Relaxed structures from a DFT study of Mo(CO)6 adsorbed on amorphous Si3N4 with 4.3 NH2 and 4.3 NH per nm²

They can include metastable forms and reference structures, such as a clean host or a free molecule. Learned potentials proposed many of the starting structures, and made any amorphous part.

A slab (C6H28MoN46O6Si31), relaxed in r2SCAN+rVV10 with the first 39 atoms held:
118
Lattice="10.7284 0 0 0.5929 10.8538 0 0 0 30" pbc="T T F"
H 2.188 4.547 5
H 5.754 2.33 5.18
H 10.494 4.261 5.169
H 3.997 7.335 5.398
H 6.981 8.052 5.417
H 3.483 2.948 5.589
H 6.258 10.457 5.727
H 5.228 4.859 5.786
Si 1.007 4.577 5.898
H 1.956 8.568 6.009
H 10.335 1.802 6.179
N 3.734 6.919 6.282
Si 5.192 1.868 6.478
N 3.711 2.662 6.536
N 8.811 6.255 6.483
H 2.967 10.382 6.474
N 5.474 0.144 6.553
H 8.732 0.884 6.606
H 11.187 8.916 6.608
N 0.959 6.191 6.706
Si 7.428 7.49 6.714
N 8.138 0.096 6.828
Si 4.791 5.75 6.882
Si 2.231 7.385 6.867
N 10.335 8.554 7.019
N 1.193 3.546 7.276
Si 10.277 6.88 7.401
N 3.258 10.443 7.433
Si 10.619 2.415 7.501
N 6.178 6.616 7.522
Si 6.697 0.455 7.707
N 6.376 2.136 7.84
Si 2.889 3.427 7.774
Si 9.291 9.658 7.783
Si 8.696 4.95 7.914
N 7.897 8.588 7.904
N 9.094 3.269 7.985
N 3.942 4.813 8.137
N 2.371 7.853 8.543
Si 2.257 0.796 8.612
N 0.538 1.144 8.564
Si 3.475 9.262 8.638
Si 7.491 3.033 8.844
N 9.792 5.974 8.788
N 7.277 4.75 8.901
N 3.073 2.263 8.997
N 4.977 8.641 8.991
Si 6.625 8.931 9.011
Si 6.407 6.203 9.218
N 7.104 10.534 9.339
N 9.652 10.529 9.298
Si 3.923 5.077 9.823
N 3.402 10.564 9.809
Si 10.527 0.269 9.897
Si 2.009 7.07 10.117
N 4.996 6.275 10.223
N 6.937 7.641 10.155
N 2.312 5.339 10.297
Si 10.055 5.75 10.444
N 7.772 2.46 10.465
Si 8.438 10.301 10.482
Si 3.645 2.439 10.621
N 4.653 3.768 10.595
Si 4.785 7.948 10.631
N 0.965 9.679 10.605
N 10.526 4.107 10.79
N 0.419 7.04 10.758
N 3.083 8.022 11.143
N 4.721 1.243 11.225
N 10.457 1.355 11.276
Si 9.424 2.786 11.265
N 8.979 8.824 11.292
Si 4.327 10.7 11.278
Si 1.45 4.257 11.399
Si 10.649 8.557 11.399
Si 6.428 1.737 11.527
H 5.033 4.049 11.489
N 8.762 6.047 11.527
N 2.219 2.696 11.59
Si 7.911 7.502 11.562
N 5.225 9.285 11.698
Si 2.136 9.359 11.845
H 6.19 9.583 11.822
N 7.267 0.274 11.855
H 8.514 5.278 12.145
Si 1.249 1.401 12.237
N 2.908 10.836 12.322
H 7.592 0.003 12.77
N 6.233 2.722 12.913
N 8.992 3.27 12.873
N 0.846 8.798 12.867
N 1.476 4.942 12.985
N 7.035 7.469 13.033
H 6.764 3.566 13.061
H 0.948 5.794 13.119
O 4.571 5.445 13.203
H 5.324 2.748 13.346
H 6.319 8.144 13.256
H 8.435 2.63 13.425
H 9.821 3.511 13.408
H 0.936 8.117 13.605
H 1.266 4.28 13.723
N 0.764 1.829 13.842
H 7.558 7.197 13.853
H 10.661 1.347 14.158
C 4.349 5.971 14.187
H 1.496 1.66 14.523
O 4.335 9.802 15.114
C 4.217 8.712 15.424
O 0.895 6.812 15.614
C 2.028 6.793 15.774
Mo 4.056 6.757 16.07
C 6.088 6.723 16.323
O 7.226 6.709 16.441
C 3.912 4.824 16.729
O 3.828 3.739 17.078
C 3.809 7.42 17.995
O 3.675 7.769 19.074

A slab (C6H28MoN46O6Si31), relaxed in r2SCAN+rVV10 with the first 39 atoms held:
118
Lattice="10.7284 0 0 0.5929 10.8538 0 0 0 30" pbc="T T F"
H 2.188 4.547 5
H 5.754 2.33 5.18
H 10.494 4.261 5.169
H 3.997 7.335 5.398
H 6.981 8.052 5.417
H 3.483 2.948 5.589
H 6.258 10.457 5.727
H 5.228 4.859 5.786
Si 1.007 4.577 5.898
H 1.956 8.568 6.009
H 10.335 1.802 6.179
N 3.734 6.919 6.282
Si 5.192 1.868 6.478
N 3.711 2.662 6.536
N 8.811 6.255 6.483
H 2.967 10.382 6.474
N 5.474 0.144 6.553
H 8.732 0.884 6.606
H 11.187 8.916 6.608
N 0.959 6.191 6.706
Si 7.428 7.49 6.714
N 8.138 0.096 6.828
Si 4.791 5.75 6.882
Si 2.231 7.385 6.867
N 10.335 8.554 7.019
N 1.193 3.546 7.276
Si 10.277 6.88 7.401
N 3.258 10.443 7.433
Si 10.619 2.415 7.501
N 6.178 6.616 7.522
Si 6.697 0.455 7.707
N 6.376 2.136 7.84
Si 2.889 3.427 7.774
Si 9.291 9.658 7.783
Si 8.696 4.95 7.914
N 7.897 8.588 7.904
N 9.094 3.269 7.985
N 3.942 4.813 8.137
N 2.371 7.853 8.543
Si 2.263 0.795 8.617
N 0.54 1.138 8.562
Si 3.485 9.26 8.63
Si 7.496 3.029 8.838
N 9.801 5.962 8.786
N 7.275 4.741 8.893
N 3.077 2.26 8.996
N 4.98 8.626 8.998
Si 6.638 8.919 9.038
Si 6.422 6.199 9.216
N 7.102 10.531 9.344
N 9.645 10.525 9.313
Si 3.918 5.095 9.825
N 3.427 10.559 9.811
Si 10.525 0.27 9.896
Si 1.965 7.067 10.099
N 7.03 7.593 10.104
N 5.012 6.282 10.246
N 2.293 5.345 10.272
Si 10.041 5.739 10.446
N 7.789 2.457 10.456
Si 8.425 10.344 10.508
Si 3.654 2.447 10.62
N 4.633 3.791 10.596
Si 4.704 7.941 10.615
N 0.965 9.684 10.606
N 10.528 4.107 10.816
N 11.111 7.053 10.756
N 3.034 7.998 11.131
N 4.742 1.267 11.238
N 10.48 1.352 11.272
Si 9.435 2.772 11.272
Si 4.38 10.705 11.267
Si 1.463 4.258 11.394
Si 10.64 8.576 11.414
N 8.965 8.867 11.364
Si 6.448 1.778 11.541
H 5.079 4.015 11.482
N 8.733 6.025 11.512
Si 7.93 7.512 11.537
N 2.224 2.693 11.58
N 5.249 9.269 11.603
Si 2.147 9.366 11.829
N 7.38 0.389 11.899
Si 1.269 1.399 12.226
H 8.582 5.322 12.228
N 2.942 10.828 12.322
H 5.842 9.134 12.414
H 7.848 10.675 12.724
N 6.194 2.894 12.813
N 9.011 3.2 12.906
N 0.863 8.807 12.87
N 1.565 4.964 12.959
N 7.07 7.656 13.047
H 1.217 5.905 13.072
H 6.944 3.466 13.17
H 6.437 6.893 13.257
H 8.585 2.434 13.418
H 9.861 3.437 13.411
H 5.435 2.744 13.457
H 0.963 8.127 13.609
H 1.314 4.377 13.742
N 0.792 1.842 13.832
O 4.093 6.673 13.841
H 7.701 7.764 13.833
H 10.776 1.266 14.205
O 5.063 0.182 14.377
H 1.565 1.795 14.485
C 4.108 7.474 14.651
C 5.129 10.234 14.998
C 2.414 9.627 15.942
O 1.38 10.1 15.857
Mo 4.291 8.81 16.214
C 6.165 8.045 16.489
O 7.222 7.624 16.61
C 3.493 7.395 17.471
C 4.577 10.05 17.818
O 3.056 6.609 18.174
O 4.75 10.733 18.717

A slab (C6H28MoN46O6Si31), relaxed in r2SCAN+rVV10 with the first 39 atoms held:
118
Lattice="10.7284 0 0 0.5929 10.8538 0 0 0 30" pbc="T T F"
H 2.188 4.547 5
H 5.754 2.33 5.18
H 10.494 4.261 5.169
H 3.997 7.335 5.398
H 6.981 8.052 5.417
H 3.483 2.948 5.589
H 6.258 10.457 5.727
H 5.228 4.859 5.786
Si 1.007 4.577 5.898
H 1.956 8.568 6.009
H 10.335 1.802 6.179
N 3.734 6.919 6.282
Si 5.192 1.868 6.478
N 3.711 2.662 6.536
N 8.811 6.255 6.483
H 2.967 10.382 6.474
N 5.474 0.144 6.553
H 8.732 0.884 6.606
H 11.187 8.916 6.608
N 0.959 6.191 6.706
Si 7.428 7.49 6.714
N 8.138 0.096 6.828
Si 4.791 5.75 6.882
Si 2.231 7.385 6.867
N 10.335 8.554 7.019
N 1.193 3.546 7.276
Si 10.277 6.88 7.401
N 3.258 10.443 7.433
Si 10.619 2.415 7.501
N 6.178 6.616 7.522
Si 6.697 0.455 7.707
N 6.376 2.136 7.84
Si 2.889 3.427 7.774
Si 9.291 9.658 7.783
Si 8.696 4.95 7.914
N 7.897 8.588 7.904
N 9.094 3.269 7.985
N 3.942 4.813 8.137
N 2.371 7.853 8.543
Si 2.262 0.794 8.617
N 0.541 1.141 8.564
Si 3.485 9.261 8.63
Si 7.497 3.029 8.837
N 9.802 5.955 8.784
N 7.273 4.741 8.89
N 3.079 2.259 8.993
N 4.98 8.625 8.999
Si 6.638 8.92 9.037
Si 6.425 6.199 9.217
N 7.102 10.532 9.345
N 9.646 10.525 9.313
Si 3.921 5.093 9.825
N 3.427 10.558 9.812
Si 10.523 0.274 9.898
Si 1.963 7.07 10.095
N 7.028 7.597 10.105
N 5.014 6.28 10.248
N 2.3 5.349 10.285
Si 10.042 5.744 10.447
N 7.788 2.459 10.457
Si 8.427 10.345 10.509
Si 3.653 2.444 10.618
N 4.632 3.787 10.596
Si 4.706 7.94 10.614
N 0.965 9.695 10.617
N 11.103 7.068 10.72
N 10.527 4.11 10.826
N 3.034 7.992 11.135
N 4.739 1.265 11.242
N 10.474 1.356 11.274
Si 9.432 2.776 11.277
Si 4.376 10.703 11.271
Si 1.455 4.261 11.393
Si 10.642 8.574 11.409
N 8.965 8.87 11.365
Si 6.447 1.778 11.54
H 5.093 4.003 11.476
N 8.723 6.023 11.501
Si 7.932 7.515 11.536
N 2.22 2.69 11.571
N 5.246 9.267 11.607
Si 2.141 9.359 11.838
N 7.381 0.391 11.899
Si 1.267 1.399 12.225
H 8.619 5.351 12.252
N 2.938 10.824 12.327
H 5.845 9.134 12.413
H 7.849 10.675 12.724
N 6.195 2.904 12.806
N 9.012 3.209 12.912
N 1.451 5.033 12.942
N 0.867 8.767 12.87
H 2.12 5.783 13.043
N 7.076 7.656 13.05
H 6.964 3.452 13.161
H 6.463 6.879 13.268
H 8.623 2.437 13.443
H 9.847 3.509 13.406
H 5.468 2.719 13.479
H 0.976 7.991 13.511
H 1.501 4.411 13.738
N 0.797 1.855 13.828
H 7.715 7.775 13.829
O 4.067 6.683 13.897
H 10.758 1.307 14.199
O 5.103 0.18 14.381
H 1.564 1.781 14.486
C 4.107 7.502 14.694
C 5.156 10.248 15.01
O 1.386 10.138 15.837
C 2.418 9.665 15.932
Mo 4.292 8.843 16.234
C 6.156 8.063 16.542
O 7.204 7.627 16.682
C 3.47 7.438 17.485
C 4.557 10.098 17.837
O 3.019 6.65 18.178
O 4.714 10.786 18.734

A slab (C6H28MoN46O6Si31), relaxed in r2SCAN+rVV10 with the first 39 atoms held:
118
Lattice="10.7284 0 0 0.5929 10.8538 0 0 0 30" pbc="T T F"
H 2.188 4.547 5
H 5.754 2.33 5.18
H 10.494 4.261 5.169
H 3.997 7.335 5.398
H 6.981 8.052 5.417
H 3.483 2.948 5.589
H 6.258 10.457 5.727
H 5.228 4.859 5.786
Si 1.007 4.577 5.898
H 1.956 8.568 6.009
H 10.335 1.802 6.179
N 3.734 6.919 6.282
Si 5.192 1.868 6.478
N 3.711 2.662 6.536
N 8.811 6.255 6.483
H 2.967 10.382 6.474
N 5.474 0.144 6.553
H 8.732 0.884 6.606
H 11.187 8.916 6.608
N 0.959 6.191 6.706
Si 7.428 7.49 6.714
N 8.138 0.096 6.828
Si 4.791 5.75 6.882
Si 2.231 7.385 6.867
N 10.335 8.554 7.019
N 1.193 3.546 7.276
Si 10.277 6.88 7.401
N 3.258 10.443 7.433
Si 10.619 2.415 7.501
N 6.178 6.616 7.522
Si 6.697 0.455 7.707
N 6.376 2.136 7.84
Si 2.889 3.427 7.774
Si 9.291 9.658 7.783
Si 8.696 4.95 7.914
N 7.897 8.588 7.904
N 9.094 3.269 7.985
N 3.942 4.813 8.137
N 2.371 7.853 8.543
Si 2.26 0.795 8.617
N 0.538 1.137 8.562
Si 3.483 9.261 8.63
Si 7.495 3.03 8.838
N 9.804 5.959 8.787
N 7.273 4.742 8.891
N 3.077 2.262 8.998
N 4.978 8.624 8.997
Si 6.636 8.918 9.036
Si 6.423 6.199 9.214
N 7.101 10.531 9.343
N 9.645 10.513 9.315
Si 3.915 5.098 9.822
N 3.424 10.56 9.81
Si 10.522 0.267 9.899
Si 1.963 7.07 10.099
N 7.032 7.591 10.098
N 5.013 6.282 10.25
N 2.29 5.347 10.264
N 7.785 2.464 10.456
Si 10.045 5.742 10.45
Si 8.423 10.331 10.509
Si 3.65 2.446 10.625
N 4.629 3.792 10.601
Si 4.701 7.944 10.614
N 0.963 9.684 10.618
N 10.534 4.113 10.833
N 11.11 7.058 10.757
N 3.034 7.996 11.135
N 4.739 1.268 11.242
N 10.474 1.355 11.268
Si 9.431 2.776 11.274
Si 4.376 10.706 11.265
Si 1.472 4.262 11.398
Si 10.636 8.575 11.427
N 8.957 8.858 11.377
Si 6.449 1.772 11.543
H 5.068 4.043 11.478
N 8.735 6.024 11.515
Si 7.918 7.503 11.538
N 2.22 2.689 11.583
N 5.257 9.276 11.59
Si 2.144 9.364 11.842
N 7.381 0.384 11.887
Si 1.262 1.397 12.227
H 8.579 5.31 12.219
N 2.943 10.829 12.325
H 5.827 9.143 12.418
H 7.938 10.706 12.743
N 6.208 2.814 12.877
N 8.993 3.22 12.899
N 1.64 4.985 12.949
N 0.86 8.808 12.88
N 7.01 7.609 13.025
H 1.376 5.953 13.057
H 6.873 3.516 13.155
H 6.305 6.89 13.156
H 5.312 2.867 13.33
H 8.518 2.486 13.413
H 9.84 3.431 13.418
H 0.966 8.139 13.627
N 0.744 1.828 13.821
H 1.388 4.433 13.757
H 7.609 7.609 13.842
H 10.694 1.272 14.154
O 3.781 8.071 14.329
H 1.482 1.786 14.51
O 3.802 1.889 14.816
C 4.314 8.822 15.002
O 8.064 10.078 14.953
C 4.086 0.913 15.337
C 7.024 10.062 15.428
Mo 5.206 10.078 16.376
C 5.763 8.409 17.435
C 3.407 10.143 17.368
C 5.436 0.406 17.833
O 2.408 10.19 17.918
O 6.084 7.48 18.016
O 5.891 1.056 18.654

A slab (C6H28MoN46O6Si31), relaxed in r2SCAN+rVV10 with the first 39 atoms held:
118
Lattice="10.7284 0 0 0.5929 10.8538 0 0 0 30" pbc="T T F"
H 2.188 4.547 5
H 5.754 2.33 5.18
H 10.494 4.261 5.169
H 3.997 7.335 5.398
H 6.981 8.052 5.417
H 3.483 2.948 5.589
H 6.258 10.457 5.727
H 5.228 4.859 5.786
Si 1.007 4.577 5.898
H 1.956 8.568 6.009
H 10.335 1.802 6.179
N 3.734 6.919 6.282
Si 5.192 1.868 6.478
N 3.711 2.662 6.536
N 8.811 6.255 6.483
H 2.967 10.382 6.474
N 5.474 0.144 6.553
H 8.732 0.884 6.606
H 11.187 8.916 6.608
N 0.959 6.191 6.706
Si 7.428 7.49 6.714
N 8.138 0.096 6.828
Si 4.791 5.75 6.882
Si 2.231 7.385 6.867
N 10.335 8.554 7.019
N 1.193 3.546 7.276
Si 10.277 6.88 7.401
N 3.258 10.443 7.433
Si 10.619 2.415 7.501
N 6.178 6.616 7.522
Si 6.697 0.455 7.707
N 6.376 2.136 7.84
Si 2.889 3.427 7.774
Si 9.291 9.658 7.783
Si 8.696 4.95 7.914
N 7.897 8.588 7.904
N 9.094 3.269 7.985
N 3.942 4.813 8.137
N 2.371 7.853 8.543
Si 2.26 0.797 8.616
N 0.537 1.137 8.561
Si 3.482 9.264 8.634
Si 7.499 3.026 8.84
N 9.806 5.954 8.784
N 7.276 4.739 8.899
N 3.075 2.262 8.996
N 4.979 8.637 9.027
Si 6.638 8.917 9.035
Si 6.412 6.191 9.207
N 7.101 10.528 9.344
N 9.646 10.518 9.318
Si 3.916 5.095 9.827
N 3.425 10.562 9.808
Si 10.527 0.267 9.901
Si 1.959 7.073 10.101
N 7.048 7.574 10.073
N 5.009 6.287 10.242
N 2.294 5.351 10.286
Si 10.061 5.735 10.445
N 7.792 2.457 10.457
Si 8.421 10.348 10.511
Si 3.653 2.445 10.623
N 4.628 3.793 10.602
Si 4.686 7.939 10.632
N 0.969 9.685 10.616
N 11.1 7.069 10.734
N 10.535 4.1 10.81
N 3.026 7.99 11.149
N 4.746 1.262 11.227
N 10.484 1.349 11.275
Si 9.443 2.766 11.274
Si 4.381 10.702 11.261
Si 1.459 4.259 11.405
Si 10.641 8.58 11.425
N 8.955 8.86 11.37
Si 6.451 1.776 11.549
H 5.078 4.005 11.49
N 8.772 6.035 11.546
Si 7.943 7.501 11.477
N 2.223 2.689 11.583
N 5.282 9.264 11.608
N 7.392 0.393 11.902
Si 2.139 9.364 11.855
H 8.415 5.234 12.06
Si 1.276 1.39 12.239
N 2.955 10.82 12.322
H 5.486 9.1 12.587
H 7.839 10.675 12.722
N 6.182 2.897 12.813
N 9.014 3.234 12.893
O 7.025 7.533 12.903
N 0.851 8.802 12.877
N 1.433 5.019 12.957
H 1.983 5.86 13.063
H 6.943 3.446 13.184
H 9.839 3.568 13.384
H 8.618 2.487 13.453
H 5.481 2.669 13.501
H 9.176 6.524 13.598
H 0.967 8.114 13.607
H 1.582 4.405 13.747
N 0.789 1.816 13.838
H 10.709 1.306 14.173
C 7.401 7.419 14.177
O 3.372 7.335 14.311
N 8.607 6.894 14.36
H 1.529 1.696 14.52
O 5.416 0.136 14.564
C 4.376 7.595 14.81
C 6.032 9.939 15.036
H 8.94 6.782 15.303
Mo 6.07 8.068 15.827
C 6.162 6.126 16.474
O 6.229 5.024 16.779
C 7.704 8.562 16.956
C 4.883 8.637 17.37
O 8.609 8.839 17.603
O 4.212 8.959 18.244

A slab (C6H28MoN46O6Si31), relaxed in r2SCAN+rVV10 with the first 39 atoms held:
118
Lattice="10.7284 0 0 0.5929 10.8538 0 0 0 30" pbc="T T F"
H 2.188 4.547 5
H 5.754 2.33 5.18
H 10.494 4.261 5.169
H 3.997 7.335 5.398
H 6.981 8.052 5.417
H 3.483 2.948 5.589
H 6.258 10.457 5.727
H 5.228 4.859 5.786
Si 1.007 4.577 5.898
H 1.956 8.568 6.009
H 10.335 1.802 6.179
N 3.734 6.919 6.282
Si 5.192 1.868 6.478
N 3.711 2.662 6.536
N 8.811 6.255 6.483
H 2.967 10.382 6.474
N 5.474 0.144 6.553
H 8.732 0.884 6.606
H 11.187 8.916 6.608
N 0.959 6.191 6.706
Si 7.428 7.49 6.714
N 8.138 0.096 6.828
Si 4.791 5.75 6.882
Si 2.231 7.385 6.867
N 10.335 8.554 7.019
N 1.193 3.546 7.276
Si 10.277 6.88 7.401
N 3.258 10.443 7.433
Si 10.619 2.415 7.501
N 6.178 6.616 7.522
Si 6.697 0.455 7.707
N 6.376 2.136 7.84
Si 2.889 3.427 7.774
Si 9.291 9.658 7.783
Si 8.696 4.95 7.914
N 7.897 8.588 7.904
N 9.094 3.269 7.985
N 3.942 4.813 8.137
N 2.371 7.853 8.543
Si 2.256 0.797 8.614
N 0.536 1.136 8.562
Si 3.478 9.263 8.63
Si 7.498 3.025 8.841
N 9.8 5.959 8.793
N 7.271 4.736 8.888
N 3.076 2.259 8.992
N 4.976 8.632 9.017
Si 6.639 8.915 9.033
Si 6.424 6.193 9.207
N 7.099 10.527 9.343
N 9.642 10.522 9.315
Si 3.914 5.097 9.826
N 3.42 10.56 9.804
Si 10.523 0.265 9.903
Si 1.953 7.068 10.106
N 7.058 7.574 10.06
N 2.289 5.347 10.266
N 5.016 6.286 10.263
N 7.787 2.461 10.462
Si 10.039 5.736 10.459
Si 8.421 10.34 10.51
Si 3.651 2.442 10.618
N 4.625 3.792 10.599
Si 4.678 7.952 10.618
N 0.962 9.675 10.61
N 10.533 4.114 10.847
N 11.101 7.054 10.768
N 4.745 1.261 11.222
N 3.025 7.992 11.15
N 10.48 1.351 11.275
Si 9.438 2.771 11.292
Si 4.375 10.705 11.253
Si 1.477 4.259 11.41
Si 10.631 8.578 11.436
N 8.949 8.858 11.36
Si 6.454 1.764 11.542
H 5.098 3.959 11.485
N 8.714 6.012 11.524
Si 7.934 7.499 11.488
N 2.224 2.684 11.576
N 5.281 9.271 11.595
N 7.385 0.381 11.9
Si 2.133 9.368 11.853
Si 1.272 1.393 12.237
H 8.591 5.327 12.263
H 5.39 5.963 12.333
N 2.953 10.823 12.316
H 5.537 9.139 12.565
H 7.895 10.688 12.746
N 6.174 2.875 12.818
N 9.009 3.208 12.92
O 7.068 7.608 12.906
N 0.848 8.825 12.88
N 1.658 4.967 12.964
H 1.311 5.905 13.108
H 6.945 3.408 13.195
N 5.624 5.984 13.328
H 9.84 3.505 13.424
H 8.6 2.456 13.464
H 5.505 2.606 13.525
H 0.909 8.208 13.676
N 0.789 1.819 13.837
H 1.419 4.382 13.754
C 6.546 6.789 13.827
H 5.124 5.357 13.937
H 10.718 1.303 14.182
H 1.534 1.72 14.517
O 10.2 6.493 14.838
O 7.582 10.007 15.09
C 9.131 6.646 15.236
C 7.462 8.924 15.456
Mo 7.233 6.947 15.9
O 6.807 3.795 16.015
C 6.97 4.933 16.037
C 5.295 7.269 16.494
O 4.205 7.448 16.795
C 7.894 7.147 17.819
O 8.265 7.266 18.897
